Relaxed structures from a DFT study of the reaction SiHCl3* → SiCl3* + H* on Co/Si-terminated CoSi(100) precovered with 7.7 O per nm²

They can include metastable forms and reference structures, such as a clean host or a free molecule. Learned potentials proposed many of the starting structures, and made any amorphous part.

A slab (Co48O9Si48), relaxed in rev-vdW-DF2 with the first 48 atoms held:
105
Lattice="12.4992 0 0 -3.1248 9.3744 0 0 0 25" pbc="T T F"
Co 0 2.219 6
Co 6.25 2.219 6
Co 3.125 5.344 6
Co 9.374 5.344 6
Co 0 8.469 6
Co 6.25 8.469 6
Si 0.983 0 6.055
Si 7.232 0 6.055
Si 4.107 3.125 6.055
Si 10.357 3.125 6.055
Si 0.983 6.25 6.055
Si 7.232 6.25 6.055
Si 4.687 0.58 6.874
Si 10.937 0.58 6.874
Co 2.468 1.562 6.929
Co 8.718 1.562 6.929
Si 1.562 3.704 6.874
Si 7.812 3.704 6.874
Co -0.657 4.687 6.929
Co 5.593 4.687 6.929
Si -1.562 6.829 6.874
Si 4.687 6.829 6.874
Co 2.468 7.812 6.929
Co 8.718 7.812 6.929
Co 4.687 2.468 8.21
Co 10.937 2.468 8.21
Co 1.562 5.593 8.21
Co 7.812 5.593 8.21
Co -1.562 8.718 8.21
Co 4.687 8.718 8.21
Si 0.58 1.562 8.264
Si 6.829 1.562 8.264
Si 3.704 4.687 8.264
Si 9.954 4.687 8.264
Si 0.58 7.812 8.264
Si 6.829 7.812 8.264
Co 5.344 0 9.139
Co 11.594 0 9.139
Si 3.125 0.983 9.084
Si 9.374 0.983 9.084
Co 2.219 3.125 9.139
Co 8.469 3.125 9.139
Si 0 4.107 9.084
Si 6.25 4.107 9.084
Co -0.906 6.25 9.139
Co 5.344 6.25 9.139
Si 3.125 7.232 9.084
Si 9.374 7.232 9.084
Co -0.024 2.239 10.396
Co 6.281 2.199 10.39
Co 3.109 5.33 10.418
Co 0.013 8.482 10.403
Co 6.286 8.511 10.375
Si 7.251 0.005 10.501
Si 4.106 3.079 10.479
Si 10.339 3.123 10.519
Co 9.398 5.4 10.46
Si 0.987 6.218 10.507
Si 7.234 6.32 10.456
Si 0.94 0.081 10.565
Co 5.569 4.625 11.225
Si 4.728 6.803 11.239
Si 4.738 0.581 11.272
Co 2.549 1.519 11.323
Si 1.547 3.628 11.334
Si 7.773 3.693 11.278
Si -1.529 6.859 11.275
Co 2.5 7.782 11.333
Si 10.907 0.619 11.355
Co -0.672 4.669 11.376
Co 8.7 1.534 11.478
Co 8.665 7.849 11.467
Co 7.747 5.611 12.486
Co 4.808 2.419 12.614
Si 0.652 8.021 12.65
Co 4.657 8.586 12.558
Co -1.477 8.741 12.581
Co 10.873 2.625 12.733
Si 3.768 4.65 12.729
Co 1.592 5.581 12.662
Si 9.884 4.723 12.813
Si 6.854 1.543 12.958
Co 2.4 3.08 13.332
Co 5.33 6.16 13.294
Co 11.857 0.247 13.415
Co 8.309 3.314 13.449
Si 6.231 4.119 13.439
Co -0.604 6.441 13.386
Si 7.096 7.648 13.422
Si 0.109 3.675 13.542
Si 3.224 7.017 13.54
Co 2.256 9.34 13.547
Si 9.586 7.353 13.556
Si 3.41 0.983 13.709
Si 9.259 1.077 13.706
O 5.996 8.812 14.035
O 10.177 5.858 14.147
O 0.445 5.177 14.202
Si 1.106 1.037 14.388
O 10.702 1.516 14.364
O 7.867 1.681 14.465
O 8.351 7.868 14.608
O 0.956 2.707 14.677
O 2.593 7.95 14.732
O 2.541 0.698 15.168
